Relaxed structures from a DFT study of Ga on Y's site in YAl3N4 (Cm)

They can include metastable forms and reference structures, such as a clean host or a free molecule. Learned potentials proposed many of the starting structures, and made any amorphous part.

A periodic cell (Al27GaN36Y8), relaxed in r2SCAN:
72
Lattice="0 -9.8123 0 9.1326 0 5.0285 -8.6343 -4.9061 5.0669" pbc="T T T"
N 0.137 -8.36 1.216
N 0.138 -1.452 1.217
N 0.152 -4.907 1.294
Al 1.833 -8.236 2.039
Al 1.834 -1.575 2.04
Al 1.847 -4.905 2.064
Al -1.318 -8.225 2.397
Al -1.326 -4.906 2.409
Al -1.319 -1.584 2.396
N -1.213 -9.811 3.441
N -1.192 -6.566 3.379
N 4.714 -4.906 3.421
N -1.191 -3.244 3.377
N 4.757 -8.187 3.459
N 4.758 -1.626 3.458
N 1.289 -8.181 3.912
N 1.287 -4.906 3.937
N 1.29 -1.629 3.915
N -4.639 -9.81 3.963
N -4.649 -6.52 3.988
N -4.647 -3.286 3.99
Al 0.405 -6.547 4.44
Al 6.336 -4.907 4.45
Al 0.407 -3.264 4.438
Al -5.526 -11.448 4.484
Al 0.402 -9.811 4.455
Al -5.525 -8.173 4.482
Al 6.372 -8.188 4.484
Al -5.572 -4.904 4.544
Al 6.373 -1.623 4.484
Y -2.709 -9.812 5.048
Y 3.213 -8.165 5.04
Y -2.682 -6.529 5.035
Y 3.209 -4.908 5.042
Y -2.678 -3.285 5.035
Y 3.216 -1.644 5.04
Ga 9.096 0 5.008
N -2.567 -11.465 6.385
N 3.343 -9.811 6.367
N -2.567 -8.162 6.386
N 3.32 -6.518 6.423
N -2.522 -4.908 6.433
N 3.32 -3.294 6.423
N -5.835 -11.468 6.524
N 0.1 -9.812 6.497
N -5.836 -8.154 6.522
N 6.015 -8.173 6.501
N 0.107 -6.542 6.503
N 6.012 -4.903 6.495
N 0.111 -3.268 6.502
N 6.014 -1.636 6.5
N -5.755 -4.905 6.555
Al -0.859 -11.45 7.136
Al 5.049 -9.81 7.119
Al -0.859 -8.176 7.137
Al 5.045 -6.532 7.138
Al 5.044 -3.278 7.142
Al -0.813 -4.904 7.175
Al -4.038 -11.465 7.512
Al 1.868 -9.81 7.494
Al -4.04 -8.16 7.511
Al 1.838 -6.527 7.54
Al -4.023 -4.906 7.527
Al 1.838 -3.283 7.541
N 2 -11.441 8.477
N 1.999 -8.18 8.477
N 1.847 -4.906 8.65
N -1.414 -11.446 9.007
N -1.416 -8.177 9.008
N -1.258 -4.905 9.093
Y 0.516 -11.506 10.083
Y 0.514 -8.118 10.082

A periodic cell (Al27GaN36Y8, charge +2), relaxed in r2SCAN:
72
Lattice="0 -9.8123 0 9.1326 0 5.0285 -8.6343 -4.9061 5.0669" pbc="T T T"
Y 0.04 -6.774 0.152
Y 0.042 -3.032 0.151
N 0.146 -4.904 1.171
N 0.139 -8.982 1.342
N 0.139 -0.829 1.342
Al 1.82 -4.904 2.037
Al 1.951 -8.334 2.118
Al 1.95 -1.478 2.117
Al -1.326 -4.903 2.32
Al -1.421 -11.288 2.459
Al -1.42 -8.333 2.458
N -1.111 -6.612 3.223
N -1.112 -3.196 3.226
N 4.752 -4.907 3.398
N 4.751 -8.21 3.471
N 4.75 -1.604 3.468
N -1.305 -9.81 3.596
N 1.3 -11.404 3.917
N 1.301 -8.223 3.917
N 1.292 -4.906 3.893
N -4.701 -9.81 4.013
N -4.622 -6.537 3.982
N -4.625 -3.273 3.982
Al 0.446 -6.563 4.384
Al 0.445 -3.249 4.385
Al -5.562 -11.471 4.488
Al 0.37 -9.813 4.539
Al -5.561 -8.151 4.488
Al 6.357 -8.175 4.477
Al -5.505 -4.906 4.531
Al 6.394 -4.905 4.466
Al 6.356 -1.637 4.475
Y -2.614 -6.566 4.963
Y 3.231 -4.906 5.016
Y -2.617 -3.251 4.964
Y 3.219 -11.435 5.077
Y 3.219 -8.188 5.077
Y -2.808 -9.815 5.188
N -2.525 -4.909 6.313
N -2.561 -11.526 6.428
N -2.561 -8.105 6.427
N 3.326 -6.524 6.411
N 3.324 -3.287 6.411
N -5.928 -11.52 6.521
N 0.084 -9.813 6.543
N 3.283 -9.812 6.454
N 6.005 -8.208 6.501
N -5.926 -8.102 6.522
N 0.114 -6.542 6.451
N -5.666 -4.906 6.545
N 6.01 -4.903 6.487
N 0.115 -3.272 6.452
N 6.006 -1.601 6.499
Al -0.83 -4.907 7.046
Al 5.044 -6.53 7.13
Al 5.042 -3.278 7.13
Al -0.841 -11.464 7.171
Al 4.992 -9.81 7.172
Al -0.841 -8.163 7.17
Al -4.031 -11.499 7.542
Al -4.031 -8.127 7.541
Al 1.833 -6.551 7.494
Al -3.953 -4.906 7.493
Al 1.832 -3.263 7.496
Al 1.8 -9.814 7.582
N 1.906 -11.484 8.553
N 1.907 -8.143 8.552
N 1.915 -4.908 8.569
N -1.315 -4.906 8.98
N -1.338 -11.472 9.069
N -1.337 -8.151 9.068
Ga 0.419 -4.903 9.684

A periodic cell (Al27GaN36Y8, charge +1, atomic moments summing to 0.5 μB), relaxed in r2SCAN:
72
Lattice="0 -9.8123 0 9.1326 0 5.0285 -8.6343 -4.9061 5.0669" pbc="T T T"
Y 0.104 -2.951 0.207
N 1.18 -1.066 0.862
N -0.034 -8.283 1.126
N 0.165 -4.797 1.324
Al 1.654 -8.232 1.988
Al 1.851 -4.948 2.101
Al 2.174 -1.751 2.23
Al -1.586 -11.396 2.406
Al -1.383 -8.203 2.401
Al -1.343 -4.894 2.417
N -1.222 -9.85 3.386
N -1.251 -6.554 3.407
N -1.208 -3.194 3.352
N 4.829 -8.199 3.518
N 4.757 -4.964 3.464
N 4.827 -1.693 3.511
N 1.209 -8.213 3.854
N 1.377 -1.669 3.933
N -4.658 -9.818 4.003
N -4.735 -6.539 3.976
N 1.252 -4.934 3.952
N -4.704 -3.341 4.006
N 7.222 -0.004 3.978
Al 0.397 -9.861 4.42
Al 0.358 -6.571 4.447
Al -5.717 -4.944 4.415
Al 0.407 -3.262 4.431
Al -5.548 -11.48 4.481
Al -5.571 -8.195 4.506
Al 6.37 -4.912 4.495
Al 6.398 -8.089 4.616
Al 6.446 -1.743 4.649
Y 3.153 -8.153 4.964
Y 3.19 -4.927 5.034
Y -2.717 -3.336 5.036
Y 3.302 -11.443 5.138
Y -2.694 -9.824 5.064
Y -2.772 -6.549 5.063
N -6.272 -4.999 6.286
N -2.596 -11.502 6.372
N 3.278 -9.726 6.378
N -2.521 -8.184 6.414
N 3.297 -6.554 6.399
N -2.375 -4.938 6.396
N 3.291 -3.329 6.415
N 0.102 -3.24 6.446
N -5.887 -11.53 6.538
N 0.077 -9.84 6.47
N 0.138 -6.601 6.479
N 5.995 -4.917 6.521
N 5.808 -11.454 6.55
N -5.712 -8.269 6.607
N 5.974 -8.171 6.552
Al -0.881 -11.461 7.123
Al 5 -6.544 7.148
Al -0.647 -4.927 7.101
Al 4.95 -9.757 7.167
Al -0.82 -8.199 7.175
Al 4.969 -3.34 7.175
Al -4.033 -11.508 7.529
Al 1.808 -9.793 7.499
Al 1.815 -6.575 7.512
Al 1.788 -3.244 7.478
Al -3.949 -8.245 7.565
Al -3.224 -4.938 7.97
N 1.998 -11.44 8.443
N 1.911 -8.202 8.544
N 1.707 -4.868 8.473
N -1.389 -11.437 9.015
N -1.317 -8.213 9.083
Ga 0.402 -14.65 10.005
Y 0.538 -11.361 10.058

A periodic cell (Al54GaN72Y17), relaxed in r2SCAN:
144
Lattice="-6.4205 -3.2708 -10.0826 -5.9223 -11.4476 0.0128 -11.8446 6.5415 0.0256" pbc="T T T"
Y -12.328 -8.209 -10.066
Y -18.268 -6.54 -10.053
Y -18.249 -3.242 -10.053
Y -18.269 -9.797 -10.042
N -12.196 -13.276 -8.84
N -18.122 1.828 -8.831
N -12.183 -9.862 -8.734
N -18.093 -8.164 -8.697
N -12.189 -6.563 -8.723
N -18.118 -4.89 -8.711
N -12.199 -3.278 -8.725
N -18.109 -1.583 -8.727
N -12.194 -0.001 -8.719
N -15.439 -9.816 -8.595
N -9.523 -8.184 -8.617
N -15.439 -6.534 -8.594
N -21.381 -4.93 -8.586
N -9.523 -4.902 -8.619
N -15.447 -3.259 -8.599
N -9.522 -1.644 -8.621
N -15.46 0.027 -8.602
N -21.306 -8.176 -8.547
Al -10.481 -9.83 -7.987
Al -16.391 -8.173 -7.96
Al -22.343 -6.602 -7.997
Al -10.481 -6.546 -7.987
Al -16.41 -4.897 -7.969
Al -10.492 -3.274 -7.983
Al -16.409 -1.613 -7.973
Al -10.483 -0.005 -7.984
Al -16.426 1.698 -8.015
Al -7.732 -4.85 -7.68
Al -7.732 -1.692 -7.679
Al -13.666 -9.834 -7.626
Al -19.568 -8.172 -7.577
Al -13.672 -6.552 -7.612
Al -19.599 -4.903 -7.597
Al -13.679 -3.274 -7.611
Al -19.593 -1.614 -7.62
Al -13.68 0.003 -7.609
N -13.522 -11.495 -6.679
N -7.606 -6.497 -6.697
N -13.547 -8.198 -6.622
N -19.459 -6.531 -6.594
N -13.55 -4.916 -6.623
N -19.474 -3.25 -6.619
N -7.636 -3.27 -6.632
N -13.563 -1.636 -6.618
N -13.527 1.632 -6.616
N -5.122 -1.646 -6.164
N -11.036 -9.82 -6.112
N -16.955 -8.172 -6.085
N -11.04 -6.546 -6.11
N -16.971 -4.895 -6.098
N -11.06 -3.274 -6.114
N -16.967 -1.624 -6.102
N -11.037 -0.006 -6.109
N -16.979 1.651 -6.147
Al -11.924 -11.463 -5.631
Al -11.928 -8.185 -5.596
Al -17.851 -6.534 -5.57
Al -11.939 -4.913 -5.595
Al -17.859 -3.26 -5.587
Al -6.019 -3.267 -5.624
Al -11.941 -1.635 -5.597
Al -17.853 0.019 -5.618
Al -11.922 1.634 -5.586
Y -9.092 -6.53 -5.053
Y -9.094 -0.004 -5.054
Y -9.123 -13.069 -5.023
Y -9.106 -9.829 -5.008
Y -15.032 -8.151 -4.983
Y -15.049 -4.906 -5.002
Y -9.135 -3.268 -5.028
Y -15.05 -1.658 -4.987
Y -15.055 1.633 -5.036
N -8.975 -8.164 -3.69
N -8.986 -4.909 -3.682
N -8.981 -1.626 -3.683
N -14.904 0.004 -3.676
N -8.973 1.628 -3.687
N -14.892 3.267 -3.682
N -8.935 -11.455 -3.637
N -14.936 -6.511 -3.613
N -6.312 -6.529 -3.589
N -14.942 -3.3 -3.614
N -6.301 -3.263 -3.571
N -12.251 -1.648 -3.551
N -6.296 -0.003 -3.581
N -12.227 1.629 -3.552
N -12.238 -8.172 -3.545
N -18.142 -6.541 -3.527
N -12.244 -4.907 -3.547
N -18.15 -3.267 -3.535
Al -7.268 -8.167 -2.942
Al -13.214 -6.529 -2.903
Al -19.071 -4.908 -2.872
Al -7.276 -4.9 -2.945
Al -13.22 -3.285 -2.904
Al -7.273 -1.634 -2.944
Al -13.2 -0.001 -2.928
Al -7.269 1.635 -2.94
Al -13.189 3.267 -2.929
Al -10.449 -8.176 -2.566
Al -10.467 -4.912 -2.568
Al -4.52 -3.263 -2.582
Al -10.468 -1.635 -2.573
Al -16.388 0.007 -2.565
Al -4.527 0 -2.584
Al -10.459 1.628 -2.574
Al -16.417 -6.53 -2.5
Al -16.423 -3.283 -2.502
N -10.293 -9.824 -1.581
N -10.346 -6.546 -1.574
N -4.413 -4.899 -1.602
N -10.342 -3.272 -1.584
N -16.267 -1.619 -1.572
N -4.371 -1.621 -1.589
N -10.332 -0.005 -1.585
N -10.336 3.255 -1.583
N -16.413 -4.905 -1.395
N -7.831 -8.172 -1.074
N -7.838 -4.907 -1.073
N -7.827 -1.636 -1.072
N -13.761 -0.002 -1.059
N -7.827 1.639 -1.07
N -13.754 3.27 -1.062
N -13.788 -6.52 -1.036
N -13.792 -3.287 -1.037
N -1.752 0.002 -1
Al -8.725 -6.545 -0.554
Al -8.724 -3.271 -0.557
Al -8.718 0 -0.558
Al -8.728 3.272 -0.552
Al -8.68 -9.824 -0.538
Al -14.704 -4.903 -0.471
Al -14.654 -1.632 -0.54
Al -2.757 -1.62 -0.549
Al -14.643 1.639 -0.547
Y -5.906 -8.256 0.013
Y -5.89 -1.648 0.012
Ga -0.033 0.001 -0.016
Y -5.887 1.634 0.01
Y -11.826 3.352 0.019

A periodic cell (Al54GaN72Y17, charge +2), relaxed in r2SCAN:
144
Lattice="-6.4205 -3.2708 -10.0826 -5.9223 -11.4476 0.0128 -11.8446 6.5415 0.0256" pbc="T T T"
Y -12.301 -11.765 -9.943
Y -18.21 0.313 -9.925
N -12.187 -9.986 -8.81
N -12.19 -6.605 -8.763
N -18.132 -4.849 -8.759
N -12.232 -3.29 -8.779
N -18.119 -1.465 -8.794
N -12.204 -0.01 -8.75
N -12.189 -13.883 -8.725
N -18.07 -8.16 -8.75
N -6.266 -4.109 -8.737
N -9.524 -1.674 -8.651
N -15.436 -9.834 -8.623
N -21.209 -8.176 -8.578
N -9.534 -8.206 -8.639
N -15.446 -6.531 -8.632
N -21.439 -4.992 -8.614
N -9.524 -4.891 -8.646
N -15.474 -3.233 -8.63
N -15.525 0.091 -8.634
Al -10.498 -9.863 -8.021
Al -16.381 -8.174 -8.003
Al -10.498 -6.574 -8.011
Al -16.423 -4.885 -8.009
Al -10.55 -3.283 -8.015
Al -16.426 -1.587 -8.008
Al -10.497 -0.003 -8.009
Al -22.202 -6.686 -7.933
Al -16.279 1.784 -7.941
Al -13.669 -9.871 -7.688
Al -13.683 -6.569 -7.662
Al -19.601 -1.588 -7.677
Al -19.491 -8.17 -7.587
Al -19.585 -4.896 -7.623
Al -7.847 -4.758 -7.618
Al -13.698 -3.275 -7.647
Al -7.846 -1.795 -7.619
Al -13.673 0.017 -7.624
N -13.484 -11.569 -6.783
N -7.564 -6.43 -6.794
N -13.539 -8.239 -6.685
N -13.566 -4.935 -6.664
N -19.479 -3.22 -6.674
N -13.579 -1.627 -6.66
N -19.465 -6.519 -6.623
N -13.538 1.636 -6.624
N -7.705 -3.276 -6.507
N -11.051 -9.842 -6.16
N -11.105 -3.281 -6.164
N -5.106 -1.683 -6.179
N -16.97 -8.173 -6.124
N -11.021 -6.56 -6.133
N -16.982 -4.886 -6.135
N -16.983 -1.608 -6.149
N -11.023 -0.013 -6.13
N -16.944 1.681 -6.146
Al -11.907 -11.488 -5.673
Al -17.828 0.04 -5.651
Al -11.931 -8.198 -5.636
Al -17.847 -6.529 -5.606
Al -11.955 -4.935 -5.633
Al -6.035 -3.272 -5.567
Al -17.864 -3.246 -5.636
Al -11.959 -1.632 -5.629
Al -11.916 1.626 -5.596
Y -9.123 -9.802 -5.06
Y -9.049 -6.541 -5.092
Y -9.055 0.009 -5.098
Y -15.034 -8.159 -5.049
Y -15.058 -4.906 -5.038
Y -9.25 -3.272 -4.964
Y -15.064 -1.655 -5.029
Y -15.018 1.628 -4.983
Y -15.027 4.886 -5.006
N -8.981 -11.44 -3.703
N -8.964 -8.164 -3.705
N -14.951 -6.532 -3.659
N -8.99 -4.95 -3.695
N -14.948 -3.29 -3.653
N -8.999 -1.586 -3.704
N -14.927 -0.036 -3.663
N -9.019 1.645 -3.719
N -12.252 -8.18 -3.587
N -18.16 -6.534 -3.563
N -6.312 -6.529 -3.615
N -12.252 -4.92 -3.581
N -18.159 -3.266 -3.577
N -6.305 -3.262 -3.567
N -12.257 -1.653 -3.585
N -6.327 -0.001 -3.626
N -12.253 1.623 -3.567
N -14.877 3.269 -3.637
Al -19.112 -4.899 -2.993
Al -7.283 -4.909 -2.956
Al -7.296 -1.625 -2.964
Al -7.306 1.646 -2.978
Al -7.257 -8.166 -2.944
Al -13.223 -6.538 -2.948
Al -13.218 -3.288 -2.944
Al -13.212 -0.026 -2.937
Al -13.168 3.262 -2.9
Al -10.465 -8.175 -2.611
Al -16.434 -6.562 -2.573
Al -10.472 -4.941 -2.58
Al -16.434 -3.251 -2.572
Al -4.54 -3.264 -2.586
Al -10.484 -1.62 -2.59
Al -16.408 -0.002 -2.551
Al -4.56 0.005 -2.627
Al -10.496 1.631 -2.586
N -10.311 -9.821 -1.616
N -10.33 -6.573 -1.588
N -4.4 -4.89 -1.609
N -10.349 -3.28 -1.628
N -4.384 -1.611 -1.614
N -10.36 -0.001 -1.605
N -16.365 -4.907 -1.497
N -16.355 -1.639 -1.522
N -10.437 3.27 -1.548
N -13.802 -6.53 -1.081
N -7.837 -4.914 -1.091
N -13.799 -3.285 -1.077
N -7.85 -1.629 -1.1
N -13.783 -0.021 -1.067
N -1.824 0 -1.115
N -7.871 1.656 -1.105
N -7.752 -8.199 -1.045
N -13.673 3.286 -1.004
Al -8.72 -9.806 -0.583
Al -8.704 -6.565 -0.568
Al -8.733 -3.278 -0.589
Al -14.675 -1.646 -0.566
Al -2.793 -1.641 -0.584
Al -8.745 0.003 -0.585
Al -14.629 1.644 -0.552
Al -8.762 3.284 -0.592
Al -14.663 -4.905 -0.519
Ga -17.858 -4.908 -0.368
Y -11.851 -6.535 0.002
Y -5.905 -5.009 -0.014
Y -11.844 -3.241 -0.007
Y -5.921 -1.682 -0.023
Y -11.844 0.101 -0.001
Y -5.927 1.63 -0.037

A periodic cell (Al27GaN36Y8, charge +2), relaxed in HSE06:
72
Lattice="0 -9.8123 0 9.1326 0 5.0285 -8.6343 -4.9061 5.0669" pbc="T T T"
Y 0.045 -6.774 0.156
Y 0.045 -3.033 0.155
N 0.14 -4.904 1.169
N 0.136 -8.986 1.342
N 0.136 -0.824 1.343
Al 1.816 -4.904 2.035
Al 1.953 -8.328 2.119
Al 1.953 -1.482 2.119
Al -1.328 -4.906 2.324
Al -1.424 -11.293 2.465
Al -1.425 -8.332 2.466
N -1.122 -6.612 3.238
N -1.121 -3.2 3.239
N 4.75 -4.909 3.406
N 4.746 -8.211 3.47
N 4.746 -1.607 3.469
N -1.302 -9.812 3.598
N 1.308 -11.402 3.919
N 1.308 -8.221 3.918
N 1.297 -4.905 3.893
N -4.697 -9.81 4.013
N -4.618 -6.535 3.982
N -4.62 -3.273 3.981
Al 0.446 -6.562 4.381
Al 0.446 -3.248 4.382
Al -5.561 -11.472 4.485
Al 0.375 -9.811 4.541
Al 6.352 -8.176 4.476
Al -5.56 -8.149 4.485
Al -5.506 -4.905 4.528
Al 6.395 -4.905 4.467
Al 6.351 -1.634 4.476
Y -2.617 -6.564 4.969
Y 3.23 -4.906 5.018
Y -2.618 -3.252 4.969
Y 3.221 -11.433 5.075
Y 3.22 -8.19 5.075
Y -2.804 -9.815 5.183
N -2.529 -4.908 6.31
N -2.561 -11.521 6.423
N 3.283 -9.812 6.448
N -2.562 -8.108 6.423
N 0.114 -6.545 6.45
N 3.328 -6.527 6.402
N 3.327 -3.285 6.401
N -5.929 -11.517 6.516
N 0.084 -9.812 6.546
N 6.006 -8.209 6.503
N -5.928 -8.104 6.517
N -5.672 -4.905 6.547
N 6.01 -4.905 6.488
N 0.116 -3.268 6.451
N 6.007 -1.601 6.501
Al -0.828 -4.906 7.037
Al 5.044 -6.53 7.129
Al 5.044 -3.28 7.129
Al -0.841 -11.465 7.173
Al 4.992 -9.811 7.172
Al -0.842 -8.16 7.173
Al -4.025 -11.498 7.543
Al -4.026 -8.132 7.542
Al 1.837 -6.557 7.489
Al -3.955 -4.909 7.492
Al 1.837 -3.26 7.489
Al 1.804 -9.815 7.583
N 1.904 -11.485 8.556
N 1.904 -8.145 8.556
N 1.916 -4.909 8.561
N -1.32 -4.905 8.969
N -1.336 -11.474 9.074
N -1.335 -8.148 9.074
Ga 0.416 -4.903 9.68

A periodic cell (Al27GaN36Y8), relaxed in HSE06:
72
Lattice="0 -9.8123 0 9.1326 0 5.0285 -8.6343 -4.9061 5.0669" pbc="T T T"
N 0.131 -8.353 1.214
N 0.131 -1.458 1.214
N 0.149 -4.906 1.294
Al 1.83 -8.233 2.039
Al 1.831 -1.576 2.04
Al 1.846 -4.905 2.065
Al -1.32 -8.227 2.404
Al -1.326 -4.907 2.414
Al -1.32 -1.587 2.402
N -1.217 -9.814 3.447
N -1.194 -6.566 3.388
N 4.711 -4.907 3.422
N -1.193 -3.247 3.386
N 4.753 -8.191 3.461
N 4.753 -1.624 3.459
N 1.293 -8.181 3.916
N 1.293 -4.903 3.94
N 1.294 -1.628 3.917
N -4.637 -9.809 3.964
N -4.642 -6.519 3.99
N -4.64 -3.287 3.988
Al 0.408 -6.545 4.439
Al 6.334 -4.904 4.447
Al 0.408 -3.263 4.439
Al -5.524 -11.45 4.481
Al 0.401 -9.811 4.455
Al -5.524 -8.17 4.482
Al 6.369 -8.183 4.484
Al -5.571 -4.904 4.545
Al 6.37 -1.625 4.483
Y -2.71 -9.813 5.049
Ga 9.095 -9.811 5.009
Y 3.217 -8.159 5.039
Y -2.68 -6.527 5.039
Y 3.216 -4.906 5.041
Y -2.679 -3.287 5.038
Y 3.219 -1.65 5.04
Y -8.616 -11.502 5.056
Y -8.616 -8.122 5.058
N -2.571 -11.464 6.379
N 3.343 -9.811 6.36
N -2.571 -8.163 6.379
N 3.323 -6.519 6.418
N -2.525 -4.907 6.424
N 3.323 -3.293 6.417
N -5.839 -11.466 6.521
N 0.098 -9.811 6.498
N -5.839 -8.155 6.522
N 6.014 -8.174 6.501
N 0.111 -6.542 6.505
N 6.015 -4.904 6.494
N 0.11 -3.267 6.507
N 6.014 -1.634 6.499
N -5.763 -4.904 6.557
Al -0.862 -11.448 7.133
Al 5.049 -9.81 7.119
Al -0.861 -8.173 7.133
Al 5.048 -6.53 7.139
Al 5.048 -3.279 7.139
Al -0.814 -4.905 7.171
Al -4.037 -11.467 7.512
Al 1.871 -9.814 7.492
Al -4.037 -8.161 7.512
Al 1.844 -6.533 7.54
Al -4.023 -4.908 7.521
Al 1.843 -3.283 7.539
N 1.997 -11.442 8.48
N 1.997 -8.186 8.481
N 1.849 -4.907 8.65
N -1.41 -11.442 9.006
N -1.41 -8.177 9.007
N -1.262 -4.903 9.091

A periodic cell (Al27GaN36Y8, charge +1, net moment 1 μB), relaxed in HSE06:
72
Lattice="0 -9.8123 0 9.1326 0 5.0285 -8.6343 -4.9061 5.0669" pbc="T T T"
Y 0.032 -6.648 0.028
Y 0.031 -3.164 0.027
N 0.145 -4.906 1.249
N 0.139 -8.502 1.256
N 0.14 -1.31 1.256
Al 1.892 -8.256 2.072
Al 1.84 -4.905 2.054
Al 1.893 -1.553 2.075
Al -1.374 -11.373 2.428
Al -1.375 -8.255 2.429
Al -1.333 -4.908 2.379
N -1.173 -6.576 3.337
N -1.17 -3.239 3.336
N 4.725 -4.908 3.416
N -1.242 -9.814 3.482
N 4.749 -8.196 3.461
N 4.749 -1.622 3.46
N 1.297 -8.195 3.911
N 1.294 -4.905 3.918
N 1.299 -1.615 3.914
N -4.653 -9.81 3.977
N -4.638 -6.525 3.986
N -4.637 -3.283 3.986
Al 0.42 -6.549 4.419
Al 0.422 -3.26 4.419
Al -5.534 -11.455 4.477
Al 0.391 -9.812 4.479
Al -5.534 -8.168 4.476
Al 6.36 -8.181 4.477
Al -5.552 -4.905 4.537
Al 6.353 -4.905 4.453
Al 6.361 -1.63 4.476
Y -2.661 -6.537 5.016
Y 3.22 -4.905 5.032
Y -2.659 -3.279 5.015
Y -2.734 -9.816 5.088
Y 3.217 -8.165 5.054
Y 3.221 -1.648 5.054
N -2.567 -11.483 6.392
N 3.323 -9.813 6.385
N -2.567 -8.148 6.392
N 3.318 -6.519 6.414
N -2.525 -4.909 6.392
N 3.319 -3.294 6.415
N -5.864 -11.479 6.517
N 0.094 -9.813 6.504
N 6.009 -8.184 6.498
N -5.866 -8.142 6.516
N 0.108 -6.544 6.481
N 6.009 -4.905 6.491
N 0.11 -3.269 6.483
N 6.011 -1.626 6.497
N -5.735 -4.904 6.554
Al -0.853 -11.454 7.142
Al 5.028 -9.811 7.132
Al -0.853 -8.173 7.142
Al 5.041 -6.53 7.134
Al -0.816 -4.906 7.129
Al 5.041 -3.282 7.135
Al -4.032 -11.474 7.52
Al 1.847 -9.815 7.512
Al -4.034 -8.155 7.519
Al 1.832 -6.539 7.516
Al -3.999 -4.909 7.513
Al 1.833 -3.278 7.518
N 1.965 -11.453 8.498
N 1.963 -8.177 8.498
N 1.864 -4.909 8.626
N -1.382 -11.452 9.026
N -1.383 -8.17 9.025
N -1.275 -4.905 9.055
Ga 0.444 -4.905 9.939

A periodic cell (Al27GaN36Y8, charge +1, net moment 1 μB), relaxed in HSE06:
72
Lattice="0 -9.8123 0 9.1326 0 5.0285 -8.6343 -4.9061 5.0669" pbc="T T T"
Y 0.103 -2.955 0.199
N 1.144 -1.069 0.858
N -0.045 -8.271 1.122
N 0.162 -4.786 1.329
Al 1.648 -8.235 1.981
Al 1.851 -4.95 2.104
Al 2.144 -1.756 2.22
Al -1.581 -11.412 2.408
Al -1.387 -8.212 2.409
Al -1.345 -4.893 2.425
N -1.229 -9.862 3.392
N -1.252 -6.558 3.411
N -1.221 -3.203 3.377
N 4.839 -8.204 3.524
N 4.755 -4.961 3.467
N 4.832 -1.691 3.517
N 1.217 -8.217 3.851
N 1.378 -1.667 3.937
N -4.652 -9.815 4.004
N -4.726 -6.537 3.979
N 1.257 -4.933 3.955
N -4.704 -3.345 4.01
N 7.224 -0.011 3.98
Al 0.394 -9.86 4.42
Al 0.361 -6.573 4.44
Al -5.729 -4.949 4.414
Al 0.406 -3.262 4.432
Al -5.545 -11.479 4.479
Al -5.569 -8.19 4.5
Al 6.369 -4.908 4.497
Al 6.404 -8.083 4.626
Al 6.44 -1.752 4.656
Y 3.163 -8.157 4.963
Y 3.195 -4.924 5.034
Y -2.721 -3.335 5.045
Y 3.306 -11.443 5.125
Y -2.692 -9.825 5.065
Y -2.761 -6.549 5.061
N -6.305 -5.013 6.274
N -2.597 -11.5 6.371
N 3.28 -9.731 6.368
N -2.524 -8.182 6.406
N 3.3 -6.558 6.39
N -2.372 -4.94 6.395
N 3.296 -3.323 6.405
N 0.107 -3.236 6.449
N -5.888 -11.532 6.537
N 0.076 -9.838 6.475
N 0.146 -6.602 6.477
N 5.995 -4.914 6.524
N 5.813 -11.454 6.559
N -5.718 -8.265 6.607
N 5.975 -8.17 6.558
Al -0.881 -11.46 7.124
Al 5.002 -6.541 7.148
Al -0.639 -4.927 7.092
Al 4.95 -9.759 7.165
Al -0.822 -8.196 7.174
Al 4.969 -3.339 7.179
Al -4.024 -11.508 7.538
Al 1.815 -9.793 7.496
Al 1.821 -6.58 7.51
Al 1.797 -3.237 7.47
Al -3.947 -8.241 7.565
Al -3.223 -4.942 7.964
N 1.996 -11.438 8.447
N 1.912 -8.205 8.545
N 1.706 -4.862 8.458
N -1.383 -11.432 9.021
N -1.31 -8.213 9.086
Ga 0.41 -14.626 9.984
Y 0.54 -11.351 10.065

A periodic cell (Al27GaN36Y8, charge +2), relaxed in DD-RSH-CAM:
72
Lattice="0 -9.8123 0 9.1326 0 5.0285 -8.6343 -4.9061 5.0669" pbc="T T T"
Y 0.045 -6.765 0.147
Y 0.046 -3.042 0.146
N 0.136 -4.904 1.175
N 0.136 -8.985 1.346
N 0.135 -0.825 1.346
Al 1.812 -4.904 2.037
Al 1.951 -8.331 2.118
Al 1.95 -1.479 2.119
Al -1.328 -4.907 2.329
Al -1.422 -11.292 2.466
Al -1.423 -8.334 2.467
N -1.124 -6.613 3.244
N -1.124 -3.2 3.245
N 4.75 -4.909 3.411
N 4.751 -8.21 3.471
N 4.751 -1.607 3.47
N -1.3 -9.812 3.595
N 1.309 -11.402 3.918
N 1.309 -8.22 3.917
N 1.294 -4.905 3.892
N -4.696 -9.81 4.011
N -4.621 -6.534 3.983
N -4.622 -3.274 3.981
Al 0.443 -6.562 4.377
Al 0.443 -3.246 4.378
Al -5.561 -11.471 4.481
Al 0.374 -9.811 4.535
Al 6.354 -8.176 4.474
Al -5.561 -8.15 4.481
Al -5.51 -4.905 4.528
Al 6.391 -4.904 4.468
Al 6.354 -1.634 4.474
Y -2.622 -6.563 4.974
Y 3.226 -4.906 5.019
Y -2.623 -3.253 4.974
Y 3.223 -11.435 5.073
Y 3.222 -8.188 5.073
Y -2.802 -9.815 5.177
N -2.528 -4.908 6.314
N -2.561 -11.517 6.421
N 3.286 -9.812 6.441
N -2.562 -8.112 6.421
N 3.327 -6.528 6.4
N 3.327 -3.284 6.4
N -5.933 -11.517 6.516
N 0.085 -9.811 6.545
N 6.005 -8.208 6.507
N -5.932 -8.104 6.518
N 0.113 -6.544 6.455
N 6.009 -4.905 6.494
N 0.115 -3.268 6.456
N 6.007 -1.602 6.505
N -5.672 -4.905 6.554
Al -0.828 -4.906 7.039
Al 5.039 -6.529 7.131
Al 5.039 -3.28 7.131
Al -0.843 -11.463 7.169
Al 4.99 -9.811 7.169
Al -0.844 -8.161 7.169
Al -4.016 -11.497 7.546
Al -4.017 -8.133 7.546
Al 1.84 -6.557 7.489
Al -3.952 -4.909 7.495
Al 1.841 -3.26 7.49
Al 1.81 -9.815 7.575
N 1.91 -11.483 8.553
N 1.909 -8.148 8.553
N 1.917 -4.909 8.561
N -1.318 -4.905 8.969
N -1.337 -11.472 9.071
N -1.336 -8.149 9.071
Ga 0.418 -4.903 9.688
